Relaxed structures from a DFT study of an adlayer of NH2 on Ni/Si-terminated NiSi(111)

They can include metastable forms and reference structures, such as a clean host or a free molecule. Learned potentials proposed many of the starting structures, and made any amorphous part.

A slab (H28N14Ni42Si48), relaxed in rev-vdW-DF2 with the first 51 atoms held:
132
Lattice="12.2077 0 0 -3.6401 9.4845 0 0 0 25" pbc="T T F"
Si 10.925 0.632 6
Si 5.643 3.794 6
Si 0.36 6.955 6
Ni 10.224 2.833 6.214
Ni 4.942 5.995 6.214
Ni -0.341 9.156 6.214
Si 5.426 0.475 6.349
Si 0.144 3.637 6.349
Si 7.069 6.798 6.349
Si 1.746 1.488 6.425
Si 8.671 4.65 6.425
Si 3.389 7.811 6.425
Ni 3.874 2.291 6.56
Ni -1.409 5.453 6.56
Ni 5.516 8.614 6.56
Si 8.455 1.331 6.774
Si 3.172 4.492 6.774
Si -2.11 7.654 6.774
Ni 6.365 2.25 7.511
Ni 1.083 5.412 7.511
Ni 8.008 8.573 7.511
Ni -0.119 1.743 7.78
Ni 6.806 4.905 7.78
Ni 1.523 8.066 7.78
Si 9.998 2.662 8.517
Si 4.716 5.824 8.517
Si -0.567 8.985 8.517
Ni 2.372 1.702 8.731
Ni 9.297 4.863 8.731
Ni 4.015 8.025 8.731
Si 6.102 0.357 8.942
Si 4.499 2.505 8.866
Si 0.82 3.518 8.942
Si -0.783 5.667 8.866
Si 7.745 6.68 8.942
Si 6.142 8.828 8.866
Ni 8.229 1.16 9.077
Ni 2.947 4.321 9.077
Ni -2.336 7.483 9.077
Si 0.603 0.2 9.291
Si 7.528 3.361 9.291
Si 2.246 6.522 9.291
Ni 10.721 1.119 10.028
Ni 5.438 4.28 10.028
Ni 0.156 7.441 10.028
Ni 4.236 0.612 10.296
Ni -1.046 3.773 10.296
Ni 5.879 6.934 10.296
Si 2.147 1.531 11.033
Si 9.072 4.692 11.033
Si 3.789 7.854 11.033
Ni 8.363 6.881 11.204
Ni 6.748 0.545 11.292
Ni 1.411 3.719 11.319
Si 5.213 2.391 11.362
Si 3.565 4.472 11.418
Si -0.151 5.556 11.443
Si 6.84 8.709 11.399
Si 8.922 1.261 11.528
Si -1.696 7.588 11.533
Ni 7.373 3.131 11.559
Ni 2.045 6.308 11.565
Ni -3.233 9.45 11.605
Si -0.303 2.21 11.72
Si 6.645 5.352 11.657
Si 1.341 8.527 11.677
Ni 9.721 3.126 12.529
Ni -0.815 9.435 12.545
Ni 4.455 6.154 12.742
Ni 5.024 8.775 12.834
Ni 3.415 2.513 12.852
Ni -1.935 5.78 13.049
Ni 5.979 2.095 13.444
Ni 0.586 5.418 13.554
Ni 7.375 8.486 13.612
Ni 11.213 1.537 13.652
Ni 6.777 4.746 13.724
Ni 1.117 7.953 13.754
Si -2.684 9.214 13.938
Si 3.01 9.378 13.859
Si 8.064 2.674 14.039
Si -0.988 3.847 14.095
Si 1.966 3.775 14.096
Si 4.615 4.019 14.061
Si 2.619 6.3 14.134
Si 4.28 0.715 14.173
Si 8.457 6.532 14.212
Si 5.971 6.825 14.243
Si -0.7 6.969 14.732
N 0.329 1.053 14.993
Si 5.756 9.481 15.092
H 0.943 1.83 15.269
N 7.548 3.884 15.309
N -1.765 8.387 15.344
N 8.949 1.733 15.412
N 3.934 9.115 15.603
H 9.73 2.417 15.66
H -0.176 0.692 15.818
N 1.882 3.308 15.823
H 8.244 4.416 15.838
H 3.735 8.124 15.849
H -1.194 9.131 15.795
H 6.802 3.537 15.922
N -1.334 3.646 15.866
N 4.689 3.907 15.853
N 3.964 0.894 15.95
N 2.79 6.48 15.961
N 8.567 6.521 16.049
N 5.649 6.635 15.99
H -2.481 8.016 16.007
H 8.332 1.785 16.238
H 2.38 2.497 16.208
H 5.245 4.676 16.25
H 4.642 6.526 16.183
H 4.382 1.789 16.255
H -0.704 2.991 16.337
H 3.772 3.892 16.307
H 1.964 6.984 16.295
H 7.206 0.187 16.393
H 1.128 3.627 16.43
H -1.314 4.541 16.378
H 2.804 5.572 16.439
N -0.547 6.376 16.442
H 4.42 0.151 16.49
H 9.349 6.006 16.468
H 7.686 6.255 16.503
H 0.3 5.842 16.635
H 5.971 7.397 16.589
N 6.719 9.317 16.593
H 7.388 8.552 16.711
H -0.702 7.046 17.199
H 10.014 0.17 17.494

A slab (H28N14Ni42Si48), relaxed in rev-vdW-DF2 with the first 51 atoms held:
132
Lattice="12.2077 0 0 -3.6401 9.4845 0 0 0 25" pbc="T T F"
Si 10.925 0.632 6
Si 5.643 3.794 6
Si 0.36 6.955 6
Ni 10.224 2.833 6.214
Ni 4.942 5.995 6.214
Ni -0.341 9.156 6.214
Si 5.426 0.475 6.349
Si 0.144 3.637 6.349
Si 7.069 6.798 6.349
Si 1.746 1.488 6.425
Si 8.671 4.65 6.425
Si 3.389 7.811 6.425
Ni 3.874 2.291 6.56
Ni -1.409 5.453 6.56
Ni 5.516 8.614 6.56
Si 8.455 1.331 6.774
Si 3.172 4.492 6.774
Si -2.11 7.654 6.774
Ni 6.365 2.25 7.511
Ni 1.083 5.412 7.511
Ni 8.008 8.573 7.511
Ni -0.119 1.743 7.78
Ni 6.806 4.905 7.78
Ni 1.523 8.066 7.78
Si 9.998 2.662 8.517
Si 4.716 5.824 8.517
Si -0.567 8.985 8.517
Ni 2.372 1.702 8.731
Ni 9.297 4.863 8.731
Ni 4.015 8.025 8.731
Si 6.102 0.357 8.942
Si 4.499 2.505 8.866
Si 0.82 3.518 8.942
Si -0.783 5.667 8.866
Si 7.745 6.68 8.942
Si 6.142 8.828 8.866
Ni 8.229 1.16 9.077
Ni 2.947 4.321 9.077
Ni -2.336 7.483 9.077
Si 0.603 0.2 9.291
Si 7.528 3.361 9.291
Si 2.246 6.522 9.291
Ni 10.721 1.119 10.028
Ni 5.438 4.28 10.028
Ni 0.156 7.441 10.028
Ni 4.236 0.612 10.296
Ni -1.046 3.773 10.296
Ni 5.879 6.934 10.296
Si 2.147 1.531 11.033
Si 9.072 4.692 11.033
Si 3.789 7.854 11.033
Ni 6.707 0.559 11.236
Ni 1.383 3.717 11.294
Ni 8.353 6.902 11.254
Si 5.171 2.392 11.382
Si 3.541 4.434 11.377
Si -0.179 5.57 11.373
Si 6.788 8.724 11.393
Si 8.864 1.264 11.507
Si -1.706 7.614 11.497
Ni 7.356 3.146 11.592
Ni 2.035 6.326 11.585
Ni -3.215 9.483 11.59
Si -0.352 2.185 11.701
Si 6.659 5.361 11.705
Si 1.337 8.531 11.754
Ni 9.79 3.104 12.525
Ni -0.769 9.419 12.546
Ni 4.535 6.171 12.552
Ni 3.305 2.55 12.869
Ni -1.959 5.774 12.979
Ni 4.98 8.883 12.976
Ni 5.841 2.283 13.488
Ni 0.525 5.428 13.461
Ni 7.582 8.51 13.461
Ni -0.397 1.815 13.841
Ni 6.535 4.867 13.826
Si 2.664 5.918 13.813
Ni 1.306 8.054 13.916
Si 7.999 2.782 13.952
Si -2.547 9.159 13.989
Si 6.702 0.227 14.117
Si 8.378 6.472 14.136
Si 4.222 0.808 14.177
Si 1.655 3.621 14.183
Si -1.089 3.959 14.177
Si 4.383 4.105 14.158
Si 5.907 7.077 14.175
Si 10.016 0.484 14.642
Si -0.551 6.905 14.738
N 0.749 1.009 15.186
N 8.927 1.815 15.232
N 2.532 7.061 15.197
N 7.406 3.91 15.298
N -1.687 8.203 15.349
H 3.436 7.456 15.474
H 1.593 1.445 15.569
H 8.178 1.347 15.843
H 9.441 2.557 15.754
H 8.109 4.414 15.848
N 3.774 0.996 15.921
H 6.828 3.347 15.928
N 10.689 3.857 15.932
N 5.539 6.978 15.916
H -2.455 7.752 15.929
H -1.18 8.93 15.884
N 6.865 0.35 15.979
H 0.144 0.694 15.958
N 1.665 3.668 16.011
N 4.391 4.035 15.962
N 8.53 6.514 15.975
H 2.016 6.728 16.016
H 4.04 1.945 16.239
H 4.925 6.224 16.223
N 10.421 0.068 16.334
H 6.044 0.793 16.397
H -1.076 3.066 16.412
H 0.711 3.594 16.372
H 5.252 4.351 16.406
H -1.286 4.724 16.442
H 9.131 5.815 16.421
N -0.247 6.366 16.426
H 7.596 6.506 16.413
H 4.203 0.308 16.547
H 2.22 2.951 16.486
H 3.561 4.386 16.45
H 5.443 7.836 16.459
H 3.434 8.994 16.523
H 0.5 5.7 16.632
H 7.295 8.703 16.567
H 9.918 0.445 17.138
H -0.433 6.98 17.22

A slab (H28N14Ni42Si48), relaxed in rev-vdW-DF2 with the first 51 atoms held:
132
Lattice="12.2077 0 0 -3.6401 9.4845 0 0 0 25" pbc="T T F"
Si 10.925 0.632 6
Si 5.643 3.794 6
Si 0.36 6.955 6
Ni 10.224 2.833 6.214
Ni 4.942 5.995 6.214
Ni -0.341 9.156 6.214
Si 5.426 0.475 6.349
Si 0.144 3.637 6.349
Si 7.069 6.798 6.349
Si 1.746 1.488 6.425
Si 8.671 4.65 6.425
Si 3.389 7.811 6.425
Ni 3.874 2.291 6.56
Ni -1.409 5.453 6.56
Ni 5.516 8.614 6.56
Si 8.455 1.331 6.774
Si 3.172 4.492 6.774
Si -2.11 7.654 6.774
Ni 6.365 2.25 7.511
Ni 1.083 5.412 7.511
Ni 8.008 8.573 7.511
Ni -0.119 1.743 7.78
Ni 6.806 4.905 7.78
Ni 1.523 8.066 7.78
Si 9.998 2.662 8.517
Si 4.716 5.824 8.517
Si -0.567 8.985 8.517
Ni 2.372 1.702 8.731
Ni 9.297 4.863 8.731
Ni 4.015 8.025 8.731
Si 6.102 0.357 8.942
Si 4.499 2.505 8.866
Si 0.82 3.518 8.942
Si -0.783 5.667 8.866
Si 7.745 6.68 8.942
Si 6.142 8.828 8.866
Ni 8.229 1.16 9.077
Ni 2.947 4.321 9.077
Ni -2.336 7.483 9.077
Si 0.603 0.2 9.291
Si 7.528 3.361 9.291
Si 2.246 6.522 9.291
Ni 10.721 1.119 10.028
Ni 5.438 4.28 10.028
Ni 0.156 7.441 10.028
Ni 4.236 0.612 10.296
Ni -1.046 3.773 10.296
Ni 5.879 6.934 10.296
Si 2.147 1.531 11.033
Si 9.072 4.692 11.033
Si 3.789 7.854 11.033
Ni 8.356 6.901 11.248
Ni 6.708 0.554 11.254
Ni 1.387 3.723 11.286
Si 5.187 2.387 11.375
Si 3.546 4.437 11.363
Si -0.188 5.575 11.37
Si 6.792 8.723 11.401
Si 8.864 1.263 11.505
Si -1.706 7.624 11.516
Ni 0.429 0.005 11.601
Ni 7.362 3.149 11.593
Ni 2.036 6.322 11.576
Si -0.349 2.189 11.709
Si 6.656 5.364 11.689
Si 1.329 8.525 11.766
Ni 9.775 3.098 12.537
Ni 4.531 6.165 12.557
Ni -0.761 9.44 12.56
Ni 3.324 2.551 12.839
Ni -1.971 5.778 13.013
Ni 4.972 8.884 12.988
Ni 0.518 5.426 13.445
Ni 5.862 2.297 13.494
Ni 7.58 8.552 13.479
Ni -0.48 1.732 13.835
Ni 6.586 4.906 13.814
Si 2.65 5.876 13.817
Ni 1.322 8.023 13.922
Si 8.002 2.812 13.982
Si -2.533 9.227 14.018
Si 6.699 0.204 14.142
Si 1.565 3.529 14.068
Si 4.42 4.12 14.103
Si 4.252 0.831 14.178
Si -1.065 3.916 14.167
Si 8.412 6.57 14.186
Si 5.9 7.08 14.161
Si 9.923 0.474 14.664
Si -0.614 6.893 14.695
N 2.492 6.975 15.231
N 0.608 0.983 15.254
N 8.875 1.834 15.294
N 7.494 4.008 15.295
N -1.612 8.287 15.332
H 3.4 7.294 15.601
H 1.242 1.687 15.693
H 9.465 2.57 15.768
H 8.225 4.517 15.801
H -0.977 8.989 15.801
N 3.799 0.919 15.925
H 8.138 1.469 15.946
N 1.715 3.338 15.865
N 10.742 3.777 15.929
N 4.332 4.125 15.913
N 5.398 6.967 15.884
N 6.869 0.196 16.001
H 0.022 0.563 15.982
H 6.901 3.524 15.974
H 1.911 6.623 15.995
N 8.571 6.609 16.026
H -2.336 7.917 15.991
H 3.15 1.692 16.124
H 2.646 3.676 16.185
H 4.335 5.056 16.334
H 5.777 6.136 16.343
H 3.974 9.054 16.326
H -0.896 3.063 16.393
H 4.995 3.517 16.396
H 0.958 3.744 16.416
H -1.361 4.662 16.446
N -0.374 6.349 16.41
H 5.657 7.805 16.423
H 2.377 9.326 16.444
N 6.589 9.459 16.374
H 4.605 1.048 16.54
H 9.265 6.008 16.478
H 7.694 6.563 16.549
H 0.364 5.672 16.608
H 7.318 8.78 16.597
H 10.073 0.624 17.145
H -0.367 7.08 17.126

A slab (H28N14Ni42Si48), relaxed in rev-vdW-DF2 with the first 51 atoms held:
132
Lattice="12.2077 0 0 -3.6401 9.4845 0 0 0 25" pbc="T T F"
Si 10.925 0.632 6
Si 5.643 3.794 6
Si 0.36 6.955 6
Ni 10.224 2.833 6.214
Ni 4.942 5.995 6.214
Ni -0.341 9.156 6.214
Si 5.426 0.475 6.349
Si 0.144 3.637 6.349
Si 7.069 6.798 6.349
Si 1.746 1.488 6.425
Si 8.671 4.65 6.425
Si 3.389 7.811 6.425
Ni 3.874 2.291 6.56
Ni -1.409 5.453 6.56
Ni 5.516 8.614 6.56
Si 8.455 1.331 6.774
Si 3.172 4.492 6.774
Si -2.11 7.654 6.774
Ni 6.365 2.25 7.511
Ni 1.083 5.412 7.511
Ni 8.008 8.573 7.511
Ni -0.119 1.743 7.78
Ni 6.806 4.905 7.78
Ni 1.523 8.066 7.78
Si 9.998 2.662 8.517
Si 4.716 5.824 8.517
Si -0.567 8.985 8.517
Ni 2.372 1.702 8.731
Ni 9.297 4.863 8.731
Ni 4.015 8.025 8.731
Si 6.102 0.357 8.942
Si 4.499 2.505 8.866
Si 0.82 3.518 8.942
Si -0.783 5.667 8.866
Si 7.745 6.68 8.942
Si 6.142 8.828 8.866
Ni 8.229 1.16 9.077
Ni 2.947 4.321 9.077
Ni -2.336 7.483 9.077
Si 0.603 0.2 9.291
Si 7.528 3.361 9.291
Si 2.246 6.522 9.291
Ni 10.721 1.119 10.028
Ni 5.438 4.28 10.028
Ni 0.156 7.441 10.028
Ni 4.236 0.612 10.296
Ni -1.046 3.773 10.296
Ni 5.879 6.934 10.296
Si 2.147 1.531 11.033
Si 9.072 4.692 11.033
Si 3.789 7.854 11.033
Ni 6.676 0.565 11.222
Ni 8.371 6.882 11.248
Ni 1.385 3.742 11.287
Si 6.888 8.703 11.348
Si 8.826 1.285 11.378
Si 5.113 2.388 11.382
Si 3.536 4.482 11.401
Si -0.179 5.579 11.372
Si -1.693 7.634 11.502
Ni 0.456 0.007 11.596
Ni 7.317 3.147 11.603
Ni 2.031 6.363 11.622
Si -0.298 2.192 11.655
Si 6.641 5.36 11.736
Si 1.3 8.554 11.794
Ni 9.831 3.037 12.571
Ni 4.525 6.186 12.649
Ni -0.785 9.45 12.583
Ni 5.145 8.861 12.755
Ni 3.229 2.629 12.898
Ni -2 5.796 12.982
Ni 5.683 2.51 13.512
Ni 0.479 5.464 13.475
Ni 7.575 8.644 13.5
Ni -0.263 1.912 13.796
Si 7.939 2.768 13.848
H 3.167 8.355 13.809
Ni 6.62 4.894 13.895
Si 2.581 6.01 13.926
Si 9.836 1.048 14.034
Ni 1.093 8.066 13.973
Si -2.545 9.21 14.042
Si 6.029 7.102 14.135
Si 4.142 0.882 14.225
Si -1.12 4.007 14.206
Si 4.324 4.243 14.222
Si 8.405 6.572 14.194
N 3.829 9.018 14.24
Si 1.61 3.682 14.254
Si 6.568 0.959 14.727
Si -0.698 6.849 14.774
H 4.274 8.54 15.048
N 0.681 1.033 15.258
N 7.708 3.889 15.264
N 2.301 7.068 15.39
N -1.698 8.251 15.4
H 8.604 4.254 15.623
H 1.498 1.452 15.72
N 9.749 0.992 15.822
N 5.409 7.282 15.835
N 10.572 3.828 15.878
H 3.127 7.439 15.871
H -1.131 8.967 15.895
H 0.038 0.704 15.982
N 3.64 1.079 15.968
H 7.237 3.404 16.032
N 4.361 4.182 16.03
N 8.539 6.595 16.044
H -2.467 7.866 16.019
N 1.544 3.728 16.075
H 1.679 6.628 16.074
H 10.272 0.216 16.231
H 3.828 2.06 16.239
H 10.391 2.866 16.198
H 5.098 6.392 16.238
H 8.836 1.079 16.289
H 0.607 3.439 16.384
H 5.282 4.317 16.449
H 9.182 5.891 16.425
N -0.403 6.293 16.445
N 6.761 0.95 16.488
H 7.63 6.449 16.488
H 6.019 7.763 16.499
H 4.238 0.503 16.571
H 2.223 3.153 16.578
H -1.352 4.501 16.588
H 3.631 4.659 16.566
H 0.286 5.562 16.644
H 6.848 0.049 16.964
H 6.137 1.551 17.027
H -0.556 6.91 17.243

A slab (H32N16Ni42Si48), relaxed in rev-vdW-DF2 with the first 51 atoms held:
138
Lattice="12.2077 0 0 -3.6401 9.4845 0 0 0 25" pbc="T T F"
Si 10.925 0.632 6
Si 5.643 3.794 6
Si 0.36 6.955 6
Ni 10.224 2.833 6.214
Ni 4.942 5.995 6.214
Ni -0.341 9.156 6.214
Si 5.426 0.475 6.349
Si 0.144 3.637 6.349
Si 7.069 6.798 6.349
Si 1.746 1.488 6.425
Si 8.671 4.65 6.425
Si 3.389 7.811 6.425
Ni 3.874 2.291 6.56
Ni -1.409 5.453 6.56
Ni 5.516 8.614 6.56
Si 8.455 1.331 6.774
Si 3.172 4.492 6.774
Si -2.11 7.654 6.774
Ni 6.365 2.25 7.511
Ni 1.083 5.412 7.511
Ni 8.008 8.573 7.511
Ni -0.119 1.743 7.78
Ni 6.806 4.905 7.78
Ni 1.523 8.066 7.78
Si 9.998 2.662 8.517
Si 4.716 5.824 8.517
Si -0.567 8.985 8.517
Ni 2.372 1.702 8.731
Ni 9.297 4.863 8.731
Ni 4.015 8.025 8.731
Si 6.102 0.357 8.942
Si 4.499 2.505 8.866
Si 0.82 3.518 8.942
Si -0.783 5.667 8.866
Si 7.745 6.68 8.942
Si 6.142 8.828 8.866
Ni 8.229 1.16 9.077
Ni 2.947 4.321 9.077
Ni -2.336 7.483 9.077
Si 0.603 0.2 9.291
Si 7.528 3.361 9.291
Si 2.246 6.522 9.291
Ni 10.721 1.119 10.028
Ni 5.438 4.28 10.028
Ni 0.156 7.441 10.028
Ni 4.236 0.612 10.296
Ni -1.046 3.773 10.296
Ni 5.879 6.934 10.296
Si 2.147 1.531 11.033
Si 9.072 4.692 11.033
Si 3.789 7.854 11.033
Ni 6.7 0.587 11.296
Ni 1.38 3.72 11.308
Ni 8.314 6.893 11.271
Si 5.146 2.419 11.428
Si 3.535 4.538 11.356
Si -1.748 7.622 11.41
Si 6.833 8.711 11.444
Si 8.862 1.315 11.459
Ni 7.366 3.152 11.516
Ni -3.2 9.447 11.477
Ni 2.006 6.318 11.575
Si -0.234 2.123 11.676
Si 6.623 5.337 11.724
Si -0.126 5.474 11.665
Si 1.299 8.512 11.803
Ni 9.864 3.06 12.457
Ni -0.794 9.386 12.515
Ni 4.424 6.313 12.64
Ni 3.277 2.647 12.827
Ni 5.015 8.901 12.776
Ni -2.08 5.75 12.87
Si 6.188 0.377 13.543
Ni 5.958 2.574 13.501
Ni -0.113 3.313 13.589
Ni 7.774 8.688 13.551
Si 10.66 1.347 13.875
Si 4.321 4.359 13.851
Ni 6.433 5.091 13.863
Ni 0.344 5.756 13.949
Si -1.116 7.514 13.918
Si 8.512 3.912 14.017
Si 2.543 6.489 14.086
Si 5.99 7.346 14.113
Ni 0.984 8.355 14.052
Si 8.265 6.455 14.153
Si 1.935 4.016 14.322
Si 3.49 1.082 14.412
N 3.964 9.364 14.473
H 1.206 1.784 14.645
H 8.264 0.535 14.92
N 7.334 2.78 14.942
H 3.829 8.579 15.102
N 1.7 1.06 15.225
Si -3.089 9.111 15.269
H 7.852 1.998 15.365
N 9.827 1.167 15.474
N 5.125 4.575 15.491
N -1.788 7.944 15.527
Si -0.801 3.828 15.591
H 9.813 0.164 15.738
H 6.937 3.334 15.71
N 9.601 4.034 15.688
N 3.077 6.584 15.836
N 5.706 7.703 15.861
H 5.217 1.527 16.006
N 4.196 1.612 15.999
H 5.075 3.71 16.04
H 4.723 5.354 16.023
H -2.17 7.101 15.965
N 2.221 3.868 16.115
H 9.32 4.993 16.062
N -0.174 5.439 16.086
N 8.311 6.27 16.066
N 0.84 8.292 16.103
H 1.721 1.48 16.163
H 4.809 7.293 16.163
H 10.201 1.69 16.268
H 3.082 3.341 16.304
H 2.788 5.713 16.326
H 7.503 5.699 16.343
H -0.176 8.429 16.288
H 9.236 3.361 16.372
H 1.057 7.33 16.368
H 6.431 7.26 16.422
H 2.833 7.394 16.401
H 0.696 5.334 16.623
H -0.797 6.091 16.565
H 8.286 7.13 16.624
H 1.416 8.941 16.642
H 1.464 3.438 16.666
H 3.817 1.2 16.858
N 8.488 9.327 16.935
H -0.288 1.877 17.105
N -0.431 2.895 17.051
H 7.511 9.118 17.136
H -3.122 8.979 17.689
H -0.613 3.304 17.967

A slab (H32N16Ni42Si48), relaxed in rev-vdW-DF2 with the first 51 atoms held:
138
Lattice="12.2077 0 0 -3.6401 9.4845 0 0 0 25" pbc="T T F"
Si 10.925 0.632 6
Si 5.643 3.794 6
Si 0.36 6.955 6
Ni 10.224 2.833 6.214
Ni 4.942 5.995 6.214
Ni -0.341 9.156 6.214
Si 5.426 0.475 6.349
Si 0.144 3.637 6.349
Si 7.069 6.798 6.349
Si 1.746 1.488 6.425
Si 8.671 4.65 6.425
Si 3.389 7.811 6.425
Ni 3.874 2.291 6.56
Ni -1.409 5.453 6.56
Ni 5.516 8.614 6.56
Si 8.455 1.331 6.774
Si 3.172 4.492 6.774
Si -2.11 7.654 6.774
Ni 6.365 2.25 7.511
Ni 1.083 5.412 7.511
Ni 8.008 8.573 7.511
Ni -0.119 1.743 7.78
Ni 6.806 4.905 7.78
Ni 1.523 8.066 7.78
Si 9.998 2.662 8.517
Si 4.716 5.824 8.517
Si -0.567 8.985 8.517
Ni 2.372 1.702 8.731
Ni 9.297 4.863 8.731
Ni 4.015 8.025 8.731
Si 6.102 0.357 8.942
Si 4.499 2.505 8.866
Si 0.82 3.518 8.942
Si -0.783 5.667 8.866
Si 7.745 6.68 8.942
Si 6.142 8.828 8.866
Ni 8.229 1.16 9.077
Ni 2.947 4.321 9.077
Ni -2.336 7.483 9.077
Si 0.603 0.2 9.291
Si 7.528 3.361 9.291
Si 2.246 6.522 9.291
Ni 10.721 1.119 10.028
Ni 5.438 4.28 10.028
Ni 0.156 7.441 10.028
Ni 4.236 0.612 10.296
Ni -1.046 3.773 10.296
Ni 5.879 6.934 10.296
Si 2.147 1.531 11.033
Si 9.072 4.692 11.033
Si 3.789 7.854 11.033
Ni 6.701 0.584 11.295
Ni 8.313 6.893 11.271
Si 5.151 2.412 11.42
Ni 1.372 3.741 11.372
Si 3.542 4.523 11.366
Si -1.766 7.648 11.41
Si 8.86 1.302 11.464
Ni 7.366 3.148 11.518
Si -0.141 5.527 11.473
Si 6.839 8.709 11.453
Ni -3.209 9.473 11.482
Ni 2.031 6.321 11.553
Si -0.237 2.154 11.733
Si 6.624 5.334 11.726
Si 1.3 8.509 11.812
Ni 9.858 3.044 12.466
Ni -0.793 9.379 12.52
Ni 4.447 6.299 12.632
Ni 3.299 2.625 12.834
Ni -2.047 5.715 12.84
Ni 5.027 8.883 12.784
Si 6.197 0.355 13.546
Ni 5.939 2.553 13.497
Ni 7.831 8.644 13.547
Ni 0.468 5.696 13.649
Ni -0.188 3.35 13.695
Si 10.666 1.308 13.887
Si 4.311 4.359 13.87
Ni 6.449 5.066 13.867
Si -1.033 7.414 13.861
Si 8.521 3.855 14.055
Si 2.563 6.469 14.076
Si 6.018 7.325 14.114
Ni 0.991 8.339 14.073
Si 8.304 6.412 14.162
Si 1.911 3.982 14.34
Si 3.579 1.055 14.431
N 3.969 9.333 14.473
H 1.271 1.703 14.677
H 8.279 0.495 14.924
N 7.296 2.737 14.943
H 3.799 8.556 15.109
N 1.759 0.976 15.255
Si -3.055 9.041 15.27
H 7.776 1.936 15.374
N 9.841 1.109 15.471
N 5.127 4.588 15.499
N -1.706 7.865 15.534
H 9.824 0.107 15.743
H 6.902 3.302 15.705
N 9.538 3.955 15.727
Si -0.841 3.878 15.754
N 3.068 6.617 15.819
N 5.725 7.679 15.854
H 5.263 1.621 15.976
N 4.239 1.668 16.005
H 4.759 5.388 16.024
H -1.866 6.973 16.027
H -0.805 8.296 16.007
H 5.048 3.735 16.065
N 2.205 3.845 16.114
H 9.241 4.919 16.099
N 8.336 6.235 16.056
H 4.788 7.345 16.147
N 0.75 8.382 16.09
H 1.783 1.4 16.193
H 10.187 1.65 16.267
H 3.05 3.293 16.321
H 2.82 5.72 16.285
H 7.486 5.732 16.333
H 2.536 7.354 16.283
H 9.166 3.262 16.385
H 6.415 7.214 16.441
H 0.801 7.427 16.453
N -0.526 5.399 16.632
H 8.403 7.081 16.629
H 1.447 8.937 16.595
H 1.434 3.458 16.673
H 0.485 5.548 16.702
H 3.939 1.086 16.795
N 8.533 9.227 16.931
H -0.284 1.748 17.045
N -0.508 2.749 17.083
H 7.555 9.032 17.135
H -0.887 5.381 17.596
H -3.078 8.951 17.713
H -0.426 3.116 18.03

A slab (H32N16Ni42Si48), relaxed in rev-vdW-DF2 with the first 51 atoms held:
138
Lattice="12.2077 0 0 -3.6401 9.4845 0 0 0 25" pbc="T T F"
Si 10.925 0.632 6
Si 5.643 3.794 6
Si 0.36 6.955 6
Ni 10.224 2.833 6.214
Ni 4.942 5.995 6.214
Ni -0.341 9.156 6.214
Si 5.426 0.475 6.349
Si 0.144 3.637 6.349
Si 7.069 6.798 6.349
Si 1.746 1.488 6.425
Si 8.671 4.65 6.425
Si 3.389 7.811 6.425
Ni 3.874 2.291 6.56
Ni -1.409 5.453 6.56
Ni 5.516 8.614 6.56
Si 8.455 1.331 6.774
Si 3.172 4.492 6.774
Si -2.11 7.654 6.774
Ni 6.365 2.25 7.511
Ni 1.083 5.412 7.511
Ni 8.008 8.573 7.511
Ni -0.119 1.743 7.78
Ni 6.806 4.905 7.78
Ni 1.523 8.066 7.78
Si 9.998 2.662 8.517
Si 4.716 5.824 8.517
Si -0.567 8.985 8.517
Ni 2.372 1.702 8.731
Ni 9.297 4.863 8.731
Ni 4.015 8.025 8.731
Si 6.102 0.357 8.942
Si 4.499 2.505 8.866
Si 0.82 3.518 8.942
Si -0.783 5.667 8.866
Si 7.745 6.68 8.942
Si 6.142 8.828 8.866
Ni 8.229 1.16 9.077
Ni 2.947 4.321 9.077
Ni -2.336 7.483 9.077
Si 0.603 0.2 9.291
Si 7.528 3.361 9.291
Si 2.246 6.522 9.291
Ni 10.721 1.119 10.028
Ni 5.438 4.28 10.028
Ni 0.156 7.441 10.028
Ni 4.236 0.612 10.296
Ni -1.046 3.773 10.296
Ni 5.879 6.934 10.296
Si 2.147 1.531 11.033
Si 9.072 4.692 11.033
Si 3.789 7.854 11.033
Ni 1.499 3.749 11.165
Ni 6.749 0.549 11.328
Si 5.297 2.387 11.325
Ni 8.28 6.917 11.276
Si 3.603 4.556 11.371
Si -1.781 7.727 11.385
Si 6.804 8.727 11.42
Ni 0.404 0.026 11.523
Si 8.878 1.347 11.457
Si -0.212 5.547 11.542
Ni 7.409 3.158 11.559
Ni 1.981 6.278 11.594
Si 6.614 5.34 11.741
Si -0.231 2.228 11.789
Si 1.249 8.491 11.812
Ni 3.438 2.554 12.559
Ni 9.876 3.061 12.551
Ni -0.803 9.478 12.566
Ni 4.34 6.299 12.736
Ni -2.146 5.858 12.837
Ni 5.057 8.986 12.943
Si 1.263 3.921 13.444
Si 6.254 0.265 13.536
Ni 5.886 2.523 13.537
Ni 7.599 8.555 13.548
Ni 0.317 5.922 13.766
Si 4.283 4.25 13.948
Ni 6.37 5.065 13.884
Si -1.217 7.624 13.854
Ni -0.305 2.464 14.008
Si 8.534 3.983 14.05
Si 2.434 6.792 13.956
Si 10.183 1.046 14.061
H 1.745 1.151 14.122
Ni 0.886 8.432 14.094
Si 4.127 1.194 14.211
Si 8.226 6.44 14.184
Si 5.881 7.253 14.196
N 3.892 9.338 14.649
N 2.609 3.969 14.77
N 1.051 1.292 14.896
N 7.332 2.851 14.922
H 7.963 0.575 15.226
H 3.768 8.516 15.241
Si -3.387 9.238 15.222
H 2.76 3.092 15.316
H 7.879 2.089 15.353
H 2.502 4.768 15.443
N -1.916 8.146 15.517
N 5.138 4.537 15.607
H 1.58 1.671 15.689
H 6.953 3.383 15.714
Si -0.836 3.727 15.677
N 2.858 6.539 15.713
N 9.544 1.13 15.781
N 9.592 4.101 15.772
N -0.109 5.388 15.789
N 3.72 1.631 15.929
H 3.808 6.848 15.978
H -2.244 7.316 16.044
N 5.586 7.446 15.98
H -1.052 8.544 16.009
H 5.246 3.667 16.13
H 9.383 5.068 16.14
N 8.331 6.359 16.088
N 0.657 8.476 16.133
H 4.565 5.156 16.189
H 9.386 0.24 16.256
H 0.795 5.349 16.278
H -0.683 6.054 16.319
H 2.223 7.094 16.29
H 3.547 0.745 16.436
H 10.132 1.701 16.399
H 4.511 2.06 16.417
H 9.181 3.444 16.447
H 7.616 5.691 16.399
H 6.279 8.088 16.383
H 5.775 6.557 16.451
H 8.089 7.239 16.566
H 0.635 7.54 16.551
H 1.452 8.951 16.579
N 8.315 9.25 16.933
H 11.396 0.551 17.264
N -0.672 3.02 17.324
H 0.218 2.555 17.513
H -3.128 9.102 17.597
H -0.887 3.624 18.124
